Relaxed structures from a DFT study of interstitial Cl in amorphous In-Ga-Zn oxide (In:Ga:Zn = 1:3:2)

They can include metastable forms and reference structures, such as a clean host or a free molecule. Learned potentials proposed many of the starting structures, and made any amorphous part.

A periodic cell (ClGa36In12O96Zn24, charge -1), relaxed in r2SCAN:
169
Lattice="12.808 0 0 0 12.808 0 0 0 12.808" pbc="T T T"
Ga 1.835 7.832 0.222
O 1.584 9.668 0.226
O 0.532 2.885 0.251
O 10.546 1.652 0.401
Ga 4.879 4.872 0.372
O 7.916 12.649 0.428
In 1.522 0.924 0.83
O 10.37 7.726 0.759
O 4.805 9.576 0.765
Ga 8.169 10.896 0.821
O 9.902 4.404 0.886
O 7.784 2.423 1.115
O 5.205 0.326 1.158
O 5.159 6.516 1.208
O 12.093 10.578 1.363
O 2.676 11.982 1.41
In 10.975 12.42 1.365
O 5.369 3.547 1.523
Ga 6.946 0.831 1.619
O 8.005 7.068 1.65
Ga 9.866 2.687 1.847
Zn 9.624 6.038 1.893
Ga 0.452 3.53 2.043
O 2.358 7.616 1.987
O 9.54 10.893 2.07
Zn 0.997 11.111 2.107
O 0.094 0.198 2.217
O 2.093 2.572 2.164
In 10.833 9.159 2.267
O 7.089 10.465 2.257
Ga 6.478 6.778 2.524
Ga 4.094 12.458 2.49
Ga 5.436 9.687 2.56
O 11.647 2.986 2.825
Zn 6.999 3.479 2.849
O 0.687 5.16 2.77
O 10.059 0.815 2.852
O 12.322 7.902 2.938
In 3.926 3.029 2.95
Zn 2.436 5.962 3.088
Ga 1.262 8.373 3.268
O 7.067 0.708 3.412
O 8.832 3.043 3.449
O 5.857 8.175 3.486
O 4.489 10.967 3.453
O 3.813 0.991 3.741
O 3.896 4.984 3.699
O 1.344 10.121 3.721
Ga 8.319 10.556 3.745
O 6.87 5.443 3.777
O 9.978 5.826 3.787
In 12.026 1.08 3.93
O 9.55 9.152 3.945
In 12.208 6.177 4.171
Ga 8.771 1.141 4.278
O 5.587 3.068 4.319
Zn 10.452 3.768 4.482
O 1.606 7.119 4.599
O 0.952 1.843 4.907
O 8.847 12.025 4.921
O 12.077 11.964 4.904
Zn 5.839 1.26 4.97
Ga 5.275 4.856 5.004
Ga 8.39 5.665 4.951
Ga 2.525 0.982 5.131
O 7.034 10.246 5.141
O 10.469 1.788 5.267
Ga 0.779 11.009 5.257
O 4.243 8.827 5.517
O 2.337 11.993 5.458
O 11.983 4.606 5.553
Ga 9.781 8.38 5.583
Zn 6.218 8.494 5.554
In 4.114 10.817 5.613
O 11.445 7.591 5.652
O 8.235 7.34 5.818
O 7.703 1.375 5.913
Zn 10.527 11.598 5.949
O 9.232 4.4 6.002
Ga 7.294 11.851 6.131
O 5.471 12.427 6.069
Zn 0.384 3.212 6.186
In 2.98 7.329 6.228
O 6.671 4.723 6.287
O 4.343 5.753 6.394
O 3.628 1.578 6.512
Zn 7.776 3.162 6.627
O 0.573 9.904 6.685
O 9.955 9.869 6.698
Ga 12.593 8.239 6.894
Ga 10.639 1.681 7.065
O 1.918 3.881 7.144
Zn 10.739 5.142 7.101
O 1.118 7.058 7.314
O 6.393 7.998 7.528
O 10.493 12.751 7.586
Ga 4.174 0.141 7.707
O 12.267 2.26 7.666
O 9.867 6.713 7.833
O 3.76 11.169 7.828
Ga 8.057 7.228 7.919
O 7.664 11.347 7.88
Ga 2.887 2.62 7.968
In 5.589 5.077 8.056
Zn 1.055 5.266 8.101
O 3.396 8.136 8.133
O 9.822 2.937 8.267
Ga 9.111 10.294 8.274
O 6.995 3.127 8.624
O 12.004 4.894 8.607
O 11.976 8.674 8.591
Zn 0.319 10.33 8.679
O 5.532 0.611 8.826
O 2.8 0.955 8.835
O 4.32 3.484 8.806
Ga 5.056 7.975 8.792
O 7.376 5.895 9.026
O 8.845 8.664 9.147
Ga 11.566 3.166 9.214
Ga 10.541 7.713 9.214
Zn 1.767 7.846 9.186
O 0.106 12.088 9.333
Ga 11.187 12.683 9.322
Zn 7.015 12.321 9.446
Ga 5.562 2.307 9.49
Ga 8.505 2.55 9.474
Ga 3.49 10.338 9.473
O 10.079 11.127 9.631
O 4.953 6.33 9.743
O 1.794 9.677 9.757
O 8.424 0.775 9.93
O 1.572 6.046 9.883
O 5.029 9.418 9.918
Cl 1.19 2.996 10.113
O 11.186 1.503 10.255
In 1.72 0.176 10.448
Zn 12.603 5.633 10.625
O 11.046 6.859 10.727
Zn 3.291 5.957 10.776
Ga 6.86 6.146 10.799
O 3.385 11.576 11.008
O 11.31 4.103 11.052
O 8.684 3.138 11.235
Zn 6.48 9.791 11.157
O 6.36 11.67 11.154
O 5.796 1.971 11.269
Ga 10.037 10.44 11.338
O 11.586 9.498 11.515
O 8.592 6.095 11.59
O 6.479 7.848 11.732
In 4.846 0.204 11.815
O 6.114 4.794 11.814
In 9.133 0.911 11.851
Ga 9.685 4.641 11.851
O 3.334 7.599 11.946
O 2.932 1.319 12.031
Zn 11.849 2.391 11.965
O 0.543 12.583 12.13
Zn 2.364 3.181 12.159
Ga 11.616 7.787 12.214
O 8.476 9.748 12.173
O 10.331 12.004 12.197
Zn 6.95 3.136 12.333
Zn 0.112 10.703 12.266
O 3.255 4.788 12.364
O 0.386 6.921 12.407
Zn 8.432 7.715 12.7
Ga 4.918 7.897 12.783
Zn 3.216 10.594 12.771

A periodic cell (ClGa36In12O96Zn24, charge -1), relaxed in HSE06:
169
Lattice="12.808 0 0 0 12.808 0 0 0 12.808" pbc="T T T"
Ga 1.83 7.832 0.231
O 1.585 9.665 0.231
O 0.52 2.879 0.259
O 10.535 1.649 0.403
Ga 4.884 4.872 0.377
O 7.895 12.629 0.429
In 1.512 0.923 0.828
O 10.372 7.735 0.763
O 4.807 9.569 0.772
Ga 8.18 10.889 0.831
O 9.9 4.4 0.882
O 7.761 2.407 1.09
O 5.196 0.319 1.151
O 5.169 6.512 1.214
O 12.089 10.58 1.378
O 2.667 11.991 1.417
In 10.974 12.415 1.376
O 5.358 3.551 1.532
Ga 6.933 0.826 1.609
O 8.001 7.06 1.653
Ga 9.884 2.691 1.846
Zn 9.627 6.038 1.884
Ga 0.453 3.526 2.048
O 2.335 7.607 1.994
O 2.099 2.581 2.144
O 9.547 10.884 2.074
Zn 0.994 11.12 2.117
O 0.086 0.205 2.212
In 10.84 9.156 2.267
O 7.103 10.449 2.263
Ga 6.48 6.778 2.535
Ga 4.087 12.463 2.488
Ga 5.442 9.692 2.562
O 11.649 2.976 2.822
Zn 6.994 3.463 2.849
O 0.672 5.151 2.789
O 10.071 0.805 2.857
In 3.922 3.028 2.949
O 12.31 7.9 2.963
Zn 2.421 5.956 3.107
Ga 1.252 8.366 3.276
O 7.073 0.715 3.396
O 8.838 3.034 3.425
O 4.498 10.977 3.446
O 5.849 8.176 3.483
O 3.792 0.996 3.73
O 3.882 4.965 3.709
O 1.325 10.114 3.721
Ga 8.328 10.546 3.747
O 6.872 5.449 3.793
O 9.984 5.82 3.778
In 12.027 1.078 3.928
O 9.569 9.156 3.947
In 12.197 6.174 4.177
Ga 8.772 1.138 4.269
O 5.577 3.063 4.311
Zn 10.444 3.758 4.489
O 1.613 7.127 4.607
O 0.952 1.839 4.895
Ga 8.409 5.677 4.934
O 8.837 12.021 4.918
O 12.085 11.974 4.908
Zn 5.868 1.26 4.966
Ga 5.269 4.847 5.006
Ga 2.519 0.975 5.126
O 7.053 10.229 5.142
O 10.477 1.784 5.265
Ga 0.776 11.007 5.254
O 2.335 11.986 5.445
O 11.977 4.605 5.549
O 4.234 8.856 5.519
Ga 9.79 8.387 5.585
Zn 6.202 8.502 5.559
In 4.113 10.837 5.606
O 11.444 7.582 5.666
O 8.258 7.335 5.821
O 7.715 1.391 5.892
Zn 10.526 11.608 5.943
O 9.217 4.407 5.992
Ga 7.294 11.828 6.128
O 5.484 12.416 6.051
Zn 0.394 3.213 6.178
In 2.987 7.345 6.22
O 6.632 4.695 6.306
O 4.343 5.779 6.378
O 3.603 1.555 6.521
Zn 7.772 3.167 6.645
O 0.562 9.906 6.677
O 9.962 9.876 6.694
Ga 12.599 8.238 6.894
Ga 10.655 1.676 7.06
Zn 10.733 5.136 7.103
O 1.919 3.874 7.156
O 1.128 7.064 7.306
O 6.395 7.992 7.525
O 10.512 12.752 7.589
Ga 4.166 0.147 7.719
O 12.277 2.259 7.654
O 3.758 11.184 7.828
O 9.86 6.696 7.854
Ga 8.058 7.228 7.921
O 7.685 11.354 7.877
Ga 2.895 2.621 7.973
In 5.569 5.099 8.048
Zn 1.06 5.272 8.105
O 3.406 8.136 8.116
O 9.838 2.92 8.264
Ga 9.13 10.304 8.272
O 7.034 3.117 8.64
O 12.011 4.882 8.605
O 11.976 8.676 8.583
Zn 0.334 10.335 8.669
O 5.556 0.627 8.78
O 4.345 3.48 8.774
Ga 5.057 7.976 8.787
O 2.817 0.971 8.867
O 7.35 5.912 9.027
O 8.857 8.671 9.126
Ga 11.582 3.157 9.204
Ga 10.543 7.717 9.205
Zn 1.782 7.848 9.166
O 0.121 12.093 9.337
Ga 11.204 12.686 9.321
Zn 7.018 12.336 9.442
Ga 5.583 2.309 9.464
Ga 8.536 2.532 9.484
Ga 3.496 10.351 9.473
O 10.091 11.133 9.638
O 4.937 6.333 9.731
O 1.809 9.679 9.739
O 1.568 6.057 9.886
O 5.027 9.42 9.904
O 8.437 0.768 9.965
Cl 1.187 2.999 10.12
O 11.207 1.507 10.239
In 1.724 0.179 10.458
Zn 12.589 5.635 10.614
O 11.049 6.878 10.721
Zn 3.284 5.959 10.789
Ga 6.86 6.147 10.802
O 11.299 4.106 11.048
O 3.384 11.582 11.012
O 6.329 11.68 11.137
O 5.775 1.967 11.244
O 8.687 3.13 11.24
Zn 6.464 9.799 11.156
Ga 10.034 10.453 11.345
O 11.572 9.506 11.533
O 8.592 6.09 11.588
O 6.469 7.848 11.733
In 4.836 0.215 11.814
O 6.116 4.804 11.823
In 9.11 0.904 11.887
Ga 9.678 4.632 11.851
O 2.922 1.317 12.042
Zn 11.833 2.399 11.963
O 3.334 7.592 11.97
O 0.554 12.577 12.131
Zn 2.348 3.183 12.178
Ga 11.61 7.792 12.212
O 8.473 9.755 12.175
O 10.313 12.006 12.223
Zn 6.937 3.129 12.305
Zn 0.111 10.698 12.281
O 3.27 4.775 12.363
O 0.377 6.935 12.418
Zn 8.424 7.71 12.703
Ga 4.918 7.892 12.797
Zn 3.211 10.596 12.781

A periodic cell (Ga36In12O96Zn24), relaxed in r2SCAN:
168
Lattice="12.808 0 0 0 12.808 0 0 0 12.808" pbc="T T T"
O 1.533 9.729 0.212
O 0.492 2.91 0.31
Ga 4.752 4.762 0.295
Ga 1.827 7.909 0.277
O 7.915 12.706 0.539
O 10.524 1.637 0.585
O 10.318 7.82 0.791
O 4.755 9.543 0.778
In 1.627 1.038 0.904
O 9.927 4.531 0.873
Ga 8.113 10.932 0.867
O 5.161 0.351 1.169
O 7.72 2.508 1.154
O 5.066 6.418 1.171
O 2.658 12.01 1.426
O 5.302 3.528 1.518
O 12.088 10.672 1.473
Ga 6.863 0.926 1.616
O 7.911 7.076 1.629
In 10.937 12.47 1.552
Ga 10.014 2.926 1.848
Zn 9.594 6.165 1.882
O 2.398 7.698 2.027
Ga 0.473 3.595 2.062
O 9.48 10.92 2.13
Zn 0.975 11.239 2.246
O 0.14 0.286 2.294
O 2.07 2.596 2.303
In 10.833 9.218 2.313
O 7.032 10.423 2.284
Ga 6.39 6.688 2.49
Ga 4.1 12.412 2.495
Ga 5.382 9.613 2.578
O 0.718 5.235 2.758
O 11.675 3.04 2.872
Zn 7.044 3.493 2.869
O 12.358 7.981 2.922
In 3.925 3.059 2.981
Zn 2.466 6.013 3.11
O 10.254 0.635 3.295
Ga 1.293 8.443 3.303
O 7.024 0.777 3.447
O 8.953 2.979 3.432
O 5.753 8.07 3.484
O 4.483 10.935 3.483
O 3.941 5.021 3.706
O 10.002 5.881 3.744
O 3.86 0.961 3.761
O 6.917 5.404 3.773
O 1.384 10.178 3.797
Ga 8.263 10.49 3.754
O 9.513 9.118 3.951
In 12.181 1.101 4.097
Ga 8.716 1.092 4.192
In 12.226 6.275 4.164
O 5.621 3.041 4.365
Zn 10.567 3.77 4.549
O 1.595 7.162 4.623
Zn 5.626 1.163 4.898
Ga 8.483 5.701 4.893
O 1.097 1.913 5.004
Ga 5.274 4.846 5.031
O 12.122 11.945 5.024
O 8.689 11.959 4.993
Ga 2.595 0.978 5.185
O 6.997 10.033 5.151
Ga 0.811 10.986 5.379
O 2.366 12.005 5.545
O 12.026 4.795 5.564
O 11.463 7.71 5.646
Zn 6.113 8.342 5.58
Ga 9.781 8.414 5.607
O 4.185 8.801 5.582
O 11.299 2.197 5.713
In 4.102 10.793 5.652
O 8.315 7.29 5.906
Zn 10.494 11.6 5.939
O 8.434 1.595 6.008
O 9.25 4.418 5.97
O 5.577 12.385 6.057
Zn 0.27 3.285 6.184
Ga 7.242 11.535 6.199
O 6.632 4.778 6.329
In 2.907 7.289 6.276
O 4.266 5.705 6.4
O 3.786 1.549 6.515
Zn 7.757 3.299 6.674
O 9.885 9.906 6.715
O 0.657 9.857 6.787
Ga 10.074 1.652 6.937
Ga 12.583 8.229 6.961
O 1.866 3.795 7.179
Zn 10.745 4.935 7.201
O 1.04 6.976 7.412
O 6.366 7.857 7.539
O 10.506 12.797 7.563
Ga 4.138 0.133 7.802
Ga 2.981 2.64 7.915
Ga 8.099 7.1 7.923
O 3.765 11.164 7.867
O 9.937 6.5 7.984
O 7.61 11.25 7.979
In 5.529 5.173 8.068
Zn 1.029 5.175 8.214
O 3.364 8.005 8.178
O 9.958 2.846 8.348
O 12.196 4.142 8.262
Ga 9.085 10.212 8.338
O 7.099 3.038 8.601
O 11.9 8.708 8.619
O 2.741 1.02 8.796
O 4.377 3.496 8.803
Ga 5.04 8.014 8.814
Zn 0.288 10.332 8.777
O 5.504 0.598 8.9
O 7.362 5.814 9.05
O 8.843 8.547 9.112
Zn 1.737 7.791 9.226
Ga 10.549 7.645 9.268
Ga 11.078 12.656 9.32
O 0.027 12.116 9.379
Ga 5.638 2.327 9.492
Ga 8.599 2.519 9.516
Ga 3.425 10.392 9.549
Zn 6.994 12.308 9.539
Ga 11.832 3.053 9.679
O 10.012 11.107 9.681
O 4.959 6.373 9.793
O 1.774 9.62 9.782
O 4.986 9.463 9.918
O 8.411 0.75 10.016
O 1.506 5.954 9.969
In 1.565 0.429 10.432
O 11.059 1.405 10.373
O 0.734 2.486 10.38
Zn 3.301 5.961 10.776
Ga 6.843 6.152 10.813
O 11.126 6.89 10.803
O 3.281 11.64 11.021
O 11.389 4.222 11.101
Zn 12.728 5.665 11.055
Zn 6.373 9.819 11.242
O 6.284 11.696 11.248
O 5.83 1.995 11.276
O 8.743 3.16 11.271
Ga 10.014 10.505 11.428
O 8.593 6.137 11.578
O 11.586 9.596 11.596
Zn 1.995 3.226 11.73
In 4.756 0.281 11.791
Ga 9.732 4.703 11.824
O 6.082 4.802 11.815
O 6.439 7.867 11.752
In 9.129 0.956 11.945
O 2.883 1.401 11.989
O 3.278 7.581 11.967
Zn 12.089 1.764 12.089
O 3.168 4.641 12.203
O 8.437 9.801 12.21
O 0.416 12.792 12.217
Zn 6.972 3.188 12.324
Ga 11.595 7.889 12.274
O 10.322 12.047 12.319
Zn 0.066 10.858 12.38
O 0.347 6.976 12.553
Zn 8.371 7.758 12.701
Ga 4.873 7.852 12.804
Zn 3.182 10.627 12.769
